Relaxed point defects in MgAl2GeN4 (I-42m)

Each is one defect in a periodic cell, named by the atoms that it adds and removes. Nearby atoms may have rearranged, and its site needn't be the most stable one. Unless it was free, the lattice is the bulk crystal's, which may come from another functional.

One interstitial Mn atom (Al20Ge10Mg10MnN40, charge +3, atomic moments summing to 3.6 μB), loosely relaxed in r2SCAN:
81
Lattice="-4.5015 0 8.7155 -9.0029 4.5015 0 -6.7522 -6.7522 -4.3577" pbc="T T T"
Mg -6.748 -6.746 -4.353
N -7.964 -5.562 -3.215
N -10.057 -3.452 -3.203
Al -11.26 -4.517 -2.186
Al -6.797 -4.521 -2.202
Al -13.52 -2.293 -2.213
Al -9.011 -2.282 -2.166
Al -11.229 0.014 -2.19
N -10.212 -5.706 -1.155
N -12.318 -3.301 -1.151
N -14.765 -1.266 -1.207
N -12.242 1.262 -1.202
N -7.812 -3.325 -1.136
N -10.197 -1.189 -1.149
N -5.681 -1.205 -1.141
Mg -13.513 0.005 -0.456
Ge -11.229 -2.28 -0.061
Ge -6.791 -2.217 -0.058
Mg -9.041 -4.512 -0.008
Ge -15.779 -2.279 -0.012
Mg -8.968 0.007 -0.021
Mg -4.491 0.026 -0.014
Ge -6.748 2.242 -0.011
Ge -11.221 2.278 -0.014
N -14.726 -3.334 1.131
N -5.712 -3.32 1.149
N -16.847 -1.231 1.13
N -3.274 -1.173 1.127
N -10.167 1.215 1.122
N -5.702 1.198 1.142
N -7.798 3.29 1.123
N -10.234 -3.268 1.159
N -12.312 -1.185 1.179
N -7.783 -1.224 1.155
Mn -13.512 0.006 1.942
Al -11.245 -4.519 2.193
Al -13.516 -2.468 2.2
Al -18.03 -2.277 2.187
Al -9 -2.25 2.185
Al -4.479 -2.042 2.187
Al -15.97 -0.033 2.197
Al -11.037 0.013 2.192
Al -6.758 0.022 2.171
Al -2.239 0.012 2.186
Al -8.983 2.27 2.168
N -10.039 -5.549 3.217
N -16.954 -3.454 3.201
N -7.985 -3.438 3.246
N -10.014 -1.071 3.244
N -14.553 -1.044 3.22
N -5.573 -1.017 3.226
N -12.45 1.024 3.207
N -7.962 1.053 3.191
N -10.068 3.431 3.2
N -12.427 -3.485 3.252
Mg -6.755 2.223 4.339
Ge -13.521 -4.528 4.377
Ge -9.028 -4.508 4.397
Mg -15.791 -2.285 4.393
Mg -11.231 -2.269 4.379
Mg -6.752 -2.233 4.365
Ge -8.967 0.015 4.373
Ge -4.501 0.025 4.376
Mg -11.227 2.269 4.39
Ge -13.484 -0.012 4.524
N -12.426 -1.086 5.548
N -16.952 -1.042 5.536
N -7.927 -1.028 5.506
N -10.057 1.035 5.5
N -14.548 1.075 5.519
N -5.546 1.068 5.513
N -12.464 3.444 5.494
N -10.048 -3.457 5.561
Al -8.978 -2.205 6.509
Al -6.736 0.017 6.543
Al -9.021 2.23 6.539
Al -11.227 0.006 6.553
Al -13.491 2.278 6.559
N -12.292 1.197 7.549
N -5.683 -1.178 7.567
N -7.803 1.211 7.557

One interstitial Mn atom (Al20Ge10Mg10MnN40, charge +1, atomic moments summing to 3.6 μB), loosely relaxed in r2SCAN:
81
Lattice="-4.5015 0 8.7155 -9.0029 4.5015 0 -6.7522 -6.7522 -4.3577" pbc="T T T"
N -7.97 -5.558 -3.206
N -10.063 -3.441 -3.199
Al -11.256 -4.511 -2.193
Al -6.781 -4.503 -2.187
Al -13.514 -2.238 -2.181
Al -8.967 -2.211 -2.241
N -10.005 -0.937 -1.411
N -10.208 -5.688 -1.154
N -12.358 -3.363 -1.153
N -7.817 -3.282 -1.159
N -14.737 -1.212 -1.162
N -5.711 -1.201 -1.155
N -12.302 1.153 -1.142
Mn -11.189 -0.341 -0.073
Mg -8.78 0.062 -0.053
Mg -9.006 -4.497 -0.012
Ge -15.777 -2.257 0.001
Ge -6.771 -2.24 -0.003
Mg -13.69 0.007 0.033
Mg -4.521 0.008 -0.012
Ge -11.261 2.316 -0.004
Ge -6.73 2.291 -0.023
Mg -9.011 4.494 0.021
Ge -11.389 -2.466 0.135
N -16.81 -1.183 1.143
N -3.312 -1.186 1.143
N -10.217 1.152 1.132
N -5.71 1.214 1.123
N -7.806 3.293 1.148
N -10.218 -3.382 1.214
N -14.722 -3.295 1.154
N -5.742 -3.265 1.185
N -7.806 -1.196 1.159
N -12.43 -1.152 1.309
Al -11.295 -4.554 2.227
Al -18.008 -2.226 2.18
Al -9.028 -2.239 2.173
Al -4.514 -2.22 2.184
Al -15.789 0.014 2.202
Al -6.748 0.025 2.168
Al -2.261 0.008 2.186
Al -9.001 2.246 2.181
Al -13.58 -2.261 2.254
Al -11.278 0.025 2.356
N -10.077 -5.574 3.229
N -12.482 -3.465 3.226
N -16.94 -3.418 3.195
N -7.992 -3.439 3.208
N -10.052 -1.059 3.236
N -5.549 -1 3.181
N -7.968 1.038 3.199
N -12.459 1.125 3.236
N -10.063 3.443 3.195
N -14.601 -1.022 3.25
Ge -9.04 -4.498 4.344
Mg -11.255 -2.276 4.346
Mg -6.779 -2.18 4.275
Ge -13.501 0.036 4.339
Ge -13.529 -4.511 4.373
Mg -15.767 -2.252 4.372
Ge -8.996 -0.003 4.37
Ge -4.508 0.023 4.353
Mg -6.805 2.22 4.377
Mg -11.252 2.292 4.392
N -12.407 -1.019 5.435
N -14.544 1.181 5.38
N -10.07 -3.46 5.516
N -7.959 -1.065 5.52
N -16.976 -1.042 5.478
N -5.578 1.045 5.51
N -10.034 1.066 5.491
N -12.452 3.499 5.502
Al -15.72 0.085 6.281
Al -9.027 -2.261 6.53
Al -11.231 0.015 6.495
Al -6.768 0.001 6.537
Al -13.498 2.287 6.499
Al -9.007 2.257 6.543
N -12.246 1.269 7.495
N -5.702 -1.196 7.561
N -7.816 1.198 7.567

One interstitial Mn atom (Al20Ge10Mg10MnN40, charge -1, atomic moments summing to 3.4 μB), loosely relaxed in r2SCAN:
81
Lattice="-4.5015 0 8.7155 -9.0029 4.5015 0 -6.7522 -6.7522 -4.3577" pbc="T T T"
N -7.961 -5.562 -3.207
N -10.05 -3.464 -3.24
Al -11.257 0.107 -2.351
Al -11.23 -4.552 -2.216
Al -6.761 -4.502 -2.194
Al -8.999 -2.23 -2.205
Al -13.475 -2.243 -2.149
N -10.013 -0.9 -1.431
N -10.187 -5.741 -1.159
N -12.393 -3.476 -1.233
N -7.775 -3.289 -1.162
N -14.733 -1.206 -1.164
N -5.717 -1.192 -1.16
N -12.316 1.226 -1.148
Ge -10.952 -2.756 -0.212
Mg -8.965 -4.531 -0.031
Ge -15.745 -2.251 0.017
Ge -6.769 -2.227 0.005
Mn -11.286 -0.663 -0.018
Mg -13.653 0.041 0.007
Mg -4.503 -0.016 -0.027
Mg -8.9 0.055 0.002
Ge -11.258 2.282 0.002
Ge -6.732 2.271 -0.007
Mg -9.004 4.472 0.041
N -3.312 -1.191 1.147
N -5.694 1.169 1.097
N -14.697 -3.29 1.173
N -5.742 -3.252 1.187
N -16.787 -1.195 1.163
N -7.808 -1.188 1.165
N -10.209 1.232 1.155
N -7.791 3.294 1.156
N -10.124 -3.515 1.306
N -12.502 -0.977 1.367
Al -11.274 -4.575 2.243
Al -17.998 -2.227 2.201
Al -13.528 -2.203 2.225
Al -9.054 -2.238 2.168
Al -4.502 -2.229 2.199
Al -15.774 0.024 2.214
Al -6.748 0.023 2.17
Al -2.243 -0.018 2.181
Al -8.987 2.26 2.189
Al -11.267 0.055 2.311
N -12.467 -3.465 3.21
N -16.935 -3.429 3.212
N -7.977 -3.429 3.225
N -5.553 -1.006 3.194
N -7.957 1.048 3.215
N -10.041 3.451 3.22
N -10.072 -5.607 3.269
N -14.605 -1.016 3.276
N -10.048 -1.035 3.252
N -12.445 1.155 3.287
Ge -13.51 -4.511 4.349
Ge -9.029 -4.498 4.346
Mg -11.257 -2.259 4.33
Mg -6.78 -2.184 4.293
Mg -15.762 -2.241 4.39
Ge -13.503 0.045 4.362
Ge -8.998 0.009 4.377
Ge -4.497 0.007 4.362
Mg -6.774 2.234 4.394
Mg -11.235 2.301 4.412
N -12.413 -1.033 5.449
N -14.559 1.186 5.409
N -10.068 -3.447 5.504
N -16.976 -1.029 5.486
N -7.957 -1.05 5.519
N -5.565 1.029 5.519
N -10.034 1.072 5.52
N -12.443 3.494 5.528
Al -9.027 -2.243 6.529
Al -11.256 0.013 6.513
Al -6.755 -0.013 6.541
Al -13.503 2.279 6.521
Al -8.991 2.264 6.554
N -12.274 1.248 7.534
N -5.697 -1.192 7.571
N -7.802 1.186 7.56

One interstitial Mn atom (Al20Ge10Mg10MnN40, charge -3), loosely relaxed in r2SCAN:
81
Lattice="-4.5015 0 8.7155 -9.0029 4.5015 0 -6.7522 -6.7522 -4.3577" pbc="T T T"
Mg -6.746 -6.741 -4.338
N -7.947 -5.552 -3.203
N -10.057 -3.499 -3.195
Al -11.255 -4.544 -2.189
Al -6.757 -4.477 -2.196
Al -13.514 -2.254 -2.17
Al -9.022 -2.279 -2.165
Al -11.287 -0.009 -2.129
N -10.2 -5.722 -1.16
N -12.31 -3.346 -1.192
N -7.827 -3.33 -1.164
N -14.71 -1.188 -1.185
N -10.231 -1.249 -1.164
N -5.668 -1.173 -1.174
N -12.339 1.223 -1.155
N -7.773 1.223 -1.142
Ge -6.747 -2.249 -0.053
Mg -9 -0.024 -0.09
Mg -9.012 -4.51 -0.027
Ge -11.277 -2.279 -0.014
Ge -15.732 -2.228 0.001
Mg -13.525 0.013 -0.042
Mg -4.498 0.013 -0.037
Ge -11.268 2.252 -0.003
Ge -6.747 2.251 0.004
N -14.689 -3.362 1.07
N -10.199 -3.33 1.136
N -5.743 -3.261 1.086
N -16.859 -1.204 1.092
N -12.287 -1.233 1.072
N -7.818 -1.196 1.104
N -3.3 -1.133 1.088
N -10.137 1.195 1.052
N -5.701 1.181 1.132
N -7.795 3.303 1.15
Al -11.24 -4.516 2.18
Al -13.521 -2.309 2.181
Al -9 -2.255 2.154
Al -17.984 -2.238 2.186
Al -4.481 -2.209 2.175
Al -15.788 -0.023 2.189
Al -11.194 0.023 2.165
Al -6.768 -0.017 2.152
Al -2.242 -0.018 2.171
Al -9.018 2.242 2.158
Mn -13.488 -0.017 2.449
N -14.819 -1.34 3.088
N -12.167 1.326 3.067
N -10.047 -5.563 3.219
N -16.961 -3.469 3.207
N -12.44 -3.504 3.203
N -7.991 -3.45 3.201
N -10.003 -1.054 3.188
N -5.563 -1.012 3.197
N -7.953 1.044 3.174
N -10.017 3.475 3.191
Mg -6.632 -2.375 4.304
Mg -11.38 -2.111 4.285
Ge -8.975 -0.015 4.344
Mg -6.742 2.217 4.317
Ge -13.497 -4.516 4.352
Ge -9.026 -4.472 4.363
Mg -15.797 -2.281 4.421
Ge -4.496 -0.014 4.355
Mg -11.2 2.295 4.395
Ge -13.524 0.012 4.531
N -10.101 -3.398 5.471
N -7.9 -1.077 5.468
N -16.997 -1.033 5.533
N -10.01 1.044 5.515
N -5.542 1.05 5.498
N -12.451 3.469 5.54
N -12.441 -1.062 5.705
N -14.583 1.083 5.729
Al -9.004 -2.235 6.502
Al -6.741 -0.008 6.523
Al -8.98 2.269 6.523
Al -11.227 0.024 6.552
Al -13.496 2.283 6.592
N -7.795 1.205 7.543
N -5.699 -1.154 7.593

One interstitial Mn atom (Al20Ge10Mg10MnN40, charge +5, atomic moments summing to 1.9 μB), loosely relaxed in r2SCAN:
81
Lattice="-4.5015 0 8.7155 -9.0029 4.5015 0 -6.7522 -6.7522 -4.3577" pbc="T T T"
N -7.959 -5.566 -3.221
N -10.046 -3.453 -3.214
Al -11.251 -4.536 -2.197
Al -6.785 -4.54 -2.214
Al -13.518 -2.296 -2.221
Al -9.002 -2.308 -2.162
Al -11.239 0.004 -2.176
N -10.209 -5.716 -1.161
N -12.318 -3.308 -1.154
N -14.758 -1.276 -1.21
N -12.237 1.251 -1.193
N -7.798 -3.349 -1.122
N -10.183 -1.194 -1.138
N -5.657 -1.221 -1.131
Mg -13.536 0.02 -0.467
Ge -11.182 -2.339 -0.104
Ge -6.808 -2.196 -0.099
Mg -9.039 -4.541 -0.008
Ge -15.776 -2.291 -0.029
Mg -8.948 0.009 -0.019
Mg -4.47 0.03 -0.016
Ge -6.74 2.238 -0.014
Ge -11.213 2.279 -0.024
N -14.734 -3.356 1.11
N -16.838 -1.247 1.125
N -3.265 -1.182 1.124
N -10.155 1.216 1.11
N -5.694 1.191 1.135
N -7.786 3.287 1.115
N -5.601 -3.418 1.219
N -10.235 -3.269 1.163
N -7.752 -1.257 1.159
N -12.398 -1.116 1.204
Mn -13.494 -0.026 2.035
Al -11.243 -4.539 2.193
Al -13.517 -2.545 2.175
Al -18.03 -2.289 2.185
Al -8.992 -2.263 2.19
Al -4.482 -1.998 2.178
Al -16.012 -0.038 2.187
Al -10.978 0.013 2.175
Al -6.745 0.023 2.171
Al -2.23 0.01 2.178
Al -8.969 2.27 2.158
N -12.503 0.967 3.15
N -10.03 -5.555 3.21
N -16.947 -3.464 3.184
N -12.416 -3.488 3.248
N -7.975 -3.442 3.249
N -10.013 -1.087 3.234
N -14.484 -1.008 3.158
N -5.575 -1.024 3.23
N -7.964 1.036 3.175
N -10.066 3.421 3.186
Mg -6.755 2.199 4.322
Ge -13.513 -4.543 4.369
Ge -9.026 -4.521 4.396
Mg -15.814 -2.324 4.404
Mg -11.212 -2.291 4.376
Mg -20.246 -2.25 4.359
Mg -6.75 -2.232 4.371
Ge -8.955 0.003 4.367
Ge -4.498 0.024 4.376
Mg -11.202 2.29 4.402
Ge -13.473 -0.02 4.615
N -16.934 -1.049 5.524
N -7.925 -1.034 5.504
N -10.063 1.017 5.479
N -14.553 1.073 5.533
N -5.543 1.064 5.507
N -12.463 3.431 5.482
N -10.036 -3.468 5.564
N -12.402 -1.11 5.563
Al -8.959 -2.22 6.502
Al -6.73 0.012 6.537
Al -9.022 2.211 6.529
Al -11.204 0.006 6.563
Al -13.479 2.285 6.572
N -12.28 1.189 7.544
N -7.797 1.209 7.546
N -5.679 -1.181 7.563

One interstitial Mn atom (Al20Ge10Mg10MnN40, charge -2, atomic moments summing to 1.6 μB), loosely relaxed in r2SCAN:
81
Lattice="-4.5015 0 8.7155 -9.0029 4.5015 0 -6.7522 -6.7522 -4.3577" pbc="T T T"
Mg -6.735 -6.722 -4.324
N -7.942 -5.539 -3.2
N -10.057 -3.496 -3.21
Al -11.256 -4.525 -2.197
Al -6.759 -4.471 -2.188
Al -13.511 -2.243 -2.174
Al -9.04 -2.282 -2.142
Al -11.293 -0.017 -2.106
N -10.213 -5.717 -1.172
N -12.305 -3.327 -1.178
N -14.717 -1.195 -1.169
N -7.828 -3.341 -1.137
N -10.238 -1.245 -1.1
N -5.641 -1.176 -1.135
N -12.35 1.22 -1.117
Ge -6.751 -2.246 -0.063
Mg -8.958 -0.01 -0.114
Mg -9.041 -4.513 -0.035
Ge -15.761 -2.257 -0.024
Ge -11.277 -2.286 0.006
Mg -13.535 0.005 -0.039
Mg -4.483 0.042 -0.03
Ge -11.251 2.278 -0.019
Ge -6.719 2.284 0.003
N -14.697 -3.399 1.022
N -10.1 1.211 1.017
N -10.211 -3.327 1.15
N -5.725 -3.287 1.09
N -16.886 -1.215 1.057
N -12.319 -1.211 1.105
N -7.807 -1.205 1.101
N -3.288 -1.112 1.076
N -5.7 1.196 1.136
N -7.782 3.316 1.151
Al -13.507 -2.393 2.121
Al -4.496 -2.165 2.124
Al -15.847 0.003 2.129
Al -11.107 0.018 2.099
Al -6.766 -0.013 2.141
Al -8.997 2.249 2.14
Al -11.239 -4.532 2.182
Al -8.995 -2.257 2.156
Al -17.988 -2.249 2.168
Al -2.241 -0.001 2.162
Mn -13.447 -0.03 2.718
N -14.811 -1.339 2.856
N -12.178 1.288 2.91
N -10.043 -5.567 3.209
N -12.44 -3.514 3.199
N -7.992 -3.451 3.201
N -16.931 -3.438 3.204
N -9.999 -1.054 3.178
N -5.562 -1.016 3.186
N -7.957 1.032 3.159
N -10.04 3.451 3.171
Mg -6.621 -2.375 4.325
Mg -11.396 -2.091 4.3
Ge -8.967 -0.022 4.342
Ge -4.495 -0.011 4.345
Mg -11.244 2.241 4.339
Mg -6.738 2.192 4.285
Ge -13.503 -4.523 4.352
Ge -9.041 -4.47 4.365
Mg -15.729 -2.202 4.387
Ge -13.766 -0.215 4.825
N -10.101 -3.391 5.477
N -7.902 -1.077 5.471
N -17.009 -1.023 5.527
N -10.025 1.042 5.487
N -5.54 1.047 5.486
N -12.445 3.451 5.504
N -12.374 -1.09 5.81
N -14.619 1.162 5.831
Al -8.996 -2.236 6.517
Al -6.741 0 6.519
Al -8.992 2.266 6.501
Al -11.187 0.034 6.586
Al -13.479 2.322 6.622
N -7.799 1.216 7.527
N -5.69 -1.114 7.609
N -12.241 1.253 7.573

One interstitial Mn atom (Al20Ge10Mg10MnN40, atomic moments summing to 2.7 μB), loosely relaxed in r2SCAN:
81
Lattice="-4.5015 0 8.7155 -9.0029 4.5015 0 -6.7522 -6.7522 -4.3577" pbc="T T T"
N -7.971 -5.555 -3.201
N -10.063 -3.441 -3.193
Al -11.257 -4.517 -2.186
Al -6.781 -4.494 -2.186
Al -13.486 -2.229 -2.152
Al -8.975 -2.185 -2.238
N -9.985 -0.894 -1.445
N -7.824 -3.276 -1.158
N -14.739 -1.202 -1.16
N -5.727 -1.186 -1.162
N -12.316 1.24 -1.158
N -10.205 -5.693 -1.147
N -12.357 -3.401 -1.14
Mn -11.188 -0.445 -0.113
Mg -8.996 -4.51 -0.007
Ge -15.769 -2.251 0.007
Ge -6.769 -2.235 -0.005
Mg -13.643 0.026 -0.001
Mg -4.527 0.005 -0.014
Mg -8.837 0.058 -0.007
Ge -11.262 2.318 -0.007
Ge -6.738 2.29 -0.01
Mg -9.011 4.482 0.042
Ge -11.346 -2.54 0.172
N -3.32 -1.171 1.145
N -10.208 1.235 1.128
N -5.707 1.21 1.124
N -14.726 -3.301 1.158
N -5.734 -3.271 1.171
N -16.804 -1.188 1.154
N -7.791 -1.197 1.166
N -7.787 3.308 1.167
N -10.201 -3.47 1.268
N -12.451 -1.165 1.269
Al -13.573 -2.253 2.236
Al -18.004 -2.235 2.187
Al -9.044 -2.236 2.152
Al -4.506 -2.225 2.175
Al -15.78 0.017 2.201
Al -6.748 0.025 2.171
Al -2.263 0.006 2.187
Al -9.001 2.265 2.18
Al -11.301 -4.594 2.254
Al -11.242 0.009 2.263
N -12.49 -3.475 3.226
N -16.938 -3.42 3.21
N -7.994 -3.436 3.202
N -10.051 -1.055 3.231
N -5.546 -1.004 3.182
N -7.974 1.043 3.198
N -12.442 1.101 3.201
N -10.06 3.456 3.205
N -10.075 -5.599 3.254
N -14.599 -1.027 3.25
Ge -9.038 -4.496 4.344
Mg -11.257 -2.267 4.328
Mg -6.787 -2.178 4.273
Ge -13.496 0.042 4.328
Ge -13.536 -4.511 4.377
Mg -15.766 -2.238 4.387
Ge -9.012 0.004 4.363
Ge -4.505 0.015 4.358
Mg -6.807 2.212 4.384
Mg -11.255 2.279 4.368
N -12.402 -1.018 5.419
N -14.545 1.19 5.369
N -10.077 -3.45 5.508
N -16.978 -1.027 5.482
N -7.966 -1.048 5.505
N -5.582 1.03 5.513
N -10.047 1.072 5.496
N -12.443 3.488 5.502
Al -15.743 0.117 6.315
Al -9.034 -2.236 6.524
Al -11.254 0.022 6.499
Al -6.774 -0.005 6.539
Al -13.504 2.284 6.506
Al -9.015 2.258 6.544
N -12.262 1.265 7.522
N -5.696 -1.18 7.558
N -7.822 1.197 7.567

One interstitial Mn atom (Al20Ge10Mg10MnN40, charge +2, atomic moments summing to 4.4 μB), loosely relaxed in r2SCAN:
81
Lattice="-4.5015 0 8.7155 -9.0029 4.5015 0 -6.7522 -6.7522 -4.3577" pbc="T T T"
Mg -15.75 -2.246 -4.35
N -7.96 -5.562 -3.212
N -10.054 -3.459 -3.206
Al -11.257 -4.521 -2.189
Al -6.788 -4.514 -2.198
Al -13.511 -2.291 -2.203
Al -9.007 -2.279 -2.171
Al -11.234 0.006 -2.184
N -10.209 -5.711 -1.156
N -12.306 -3.314 -1.159
N -14.755 -1.258 -1.208
N -10.194 -1.2 -1.157
N -12.254 1.256 -1.203
N -7.809 -3.318 -1.143
N -5.69 -1.198 -1.146
Mg -13.513 0.006 -0.387
Mg -9.023 -4.516 -0.015
Ge -15.768 -2.271 -0.009
Ge -11.221 -2.292 -0.044
Ge -6.784 -2.22 -0.04
Mg -8.982 0.005 -0.026
Mg -4.495 0.021 -0.017
Ge -6.75 2.241 -0.01
Ge -11.235 2.274 -0.011
N -14.721 -3.339 1.128
N -5.733 -3.276 1.14
N -16.837 -1.227 1.134
N -12.275 -1.233 1.13
N -7.804 -1.206 1.147
N -3.284 -1.173 1.13
N -10.17 1.218 1.122
N -5.704 1.192 1.139
N -7.798 3.289 1.129
N -10.2 -3.301 1.151
Mn -13.505 -0.01 1.966
Al -11.232 -4.517 2.189
Al -13.504 -2.447 2.186
Al -18.022 -2.269 2.19
Al -9.001 -2.252 2.179
Al -4.503 -2.066 2.183
Al -15.942 -0.011 2.191
Al -11.066 0.007 2.18
Al -6.769 0.019 2.169
Al -2.241 0.008 2.183
Al -8.99 2.269 2.172
N -10.039 -5.554 3.223
N -16.954 -3.456 3.203
N -12.425 -3.488 3.242
N -7.984 -3.436 3.247
N -14.571 -1.074 3.241
N -10.02 -1.067 3.236
N -5.579 -1.01 3.229
N -12.435 1.064 3.23
N -7.964 1.056 3.194
N -10.065 3.439 3.204
Mg -6.75 2.226 4.337
Ge -13.514 -4.525 4.373
Ge -9.023 -4.506 4.394
Mg -15.786 -2.282 4.392
Mg -11.236 -2.264 4.37
Mg -6.754 -2.234 4.367
Ge -8.977 0.015 4.37
Ge -4.502 0.023 4.375
Mg -11.234 2.274 4.389
Ge -13.49 -0.005 4.507
N -10.052 -3.453 5.549
N -12.428 -1.079 5.541
N -16.956 -1.045 5.535
N -7.934 -1.028 5.506
N -10.057 1.041 5.502
N -14.555 1.074 5.526
N -5.545 1.069 5.515
N -12.462 3.454 5.504
Al -8.988 -2.209 6.514
Al -11.233 0.007 6.548
Al -6.739 0.016 6.54
Al -9.017 2.233 6.538
Al -13.496 2.279 6.556
N -12.298 1.201 7.549
N -5.69 -1.179 7.57
N -7.801 1.209 7.558

One interstitial Mn atom (Al20Ge10Mg10MnN40, charge +4, atomic moments summing to 2.7 μB), loosely relaxed in r2SCAN:
81
Lattice="-4.5015 0 8.7155 -9.0029 4.5015 0 -6.7522 -6.7522 -4.3577" pbc="T T T"
Mg -6.748 -6.744 -4.348
N -7.97 -5.557 -3.217
N -10.056 -3.436 -3.214
Al -11.259 -4.512 -2.188
Al -6.799 -4.524 -2.203
Al -13.516 -2.288 -2.21
Al -9.011 -2.287 -2.157
Al -11.235 0.012 -2.179
N -10.217 -5.705 -1.161
N -14.77 -1.269 -1.208
N -12.241 1.263 -1.199
N -12.314 -3.289 -1.136
N -7.81 -3.33 -1.123
N -10.193 -1.185 -1.135
N -5.681 -1.218 -1.122
Mg -13.533 0.022 -0.47
Ge -11.194 -2.305 -0.054
Ge -6.813 -2.206 -0.05
Mg -9.044 -4.526 -0.009
Ge -15.788 -2.281 -0.02
Mg -8.96 0.018 -0.018
Mg -4.488 0.033 -0.011
Ge -6.745 2.247 -0.01
Ge -11.216 2.281 -0.018
N -14.733 -3.338 1.119
N -16.851 -1.236 1.127
N -3.278 -1.18 1.125
N -10.158 1.224 1.118
N -5.701 1.205 1.144
N -7.789 3.296 1.124
N -5.692 -3.39 1.176
N -10.219 -3.279 1.168
N -7.784 -1.223 1.164
N -12.318 -1.12 1.175
Mn -13.506 -0.013 1.983
Al -11.24 -4.527 2.193
Al -13.521 -2.504 2.186
Al -18.037 -2.28 2.182
Al -8.999 -2.251 2.196
Al -4.49 -2.018 2.184
Al -16.008 -0.021 2.189
Al -11.001 0.013 2.181
Al -6.759 0.03 2.173
Al -2.244 0.015 2.181
Al -8.975 2.276 2.164
N -12.464 0.975 3.148
N -10.038 -5.552 3.219
N -16.953 -3.451 3.191
N -12.424 -3.48 3.247
N -10.013 -1.074 3.245
N -14.539 -0.993 3.153
N -5.581 -1.018 3.228
N -7.965 1.053 3.191
N -10.074 3.428 3.19
N -7.989 -3.434 3.256
Mg -6.753 2.218 4.335
Ge -13.524 -4.528 4.373
Ge -9.033 -4.509 4.402
Mg -15.808 -2.287 4.389
Mg -11.222 -2.276 4.377
Mg -6.76 -2.227 4.37
Ge -8.962 0.012 4.374
Ge -4.503 0.029 4.374
Mg -11.219 2.273 4.388
Ge -13.481 -0.008 4.566
N -16.945 -1.04 5.533
N -7.93 -1.026 5.512
N -10.066 1.028 5.493
N -14.552 1.079 5.522
N -5.545 1.068 5.512
N -12.467 3.436 5.481
N -10.05 -3.46 5.569
N -12.421 -1.094 5.551
Al -8.976 -2.207 6.511
Al -6.735 0.018 6.543
Al -9.026 2.224 6.535
Al -11.222 0.007 6.565
Al -13.487 2.286 6.565
N -12.287 1.201 7.548
N -5.681 -1.175 7.568
N -7.804 1.214 7.554
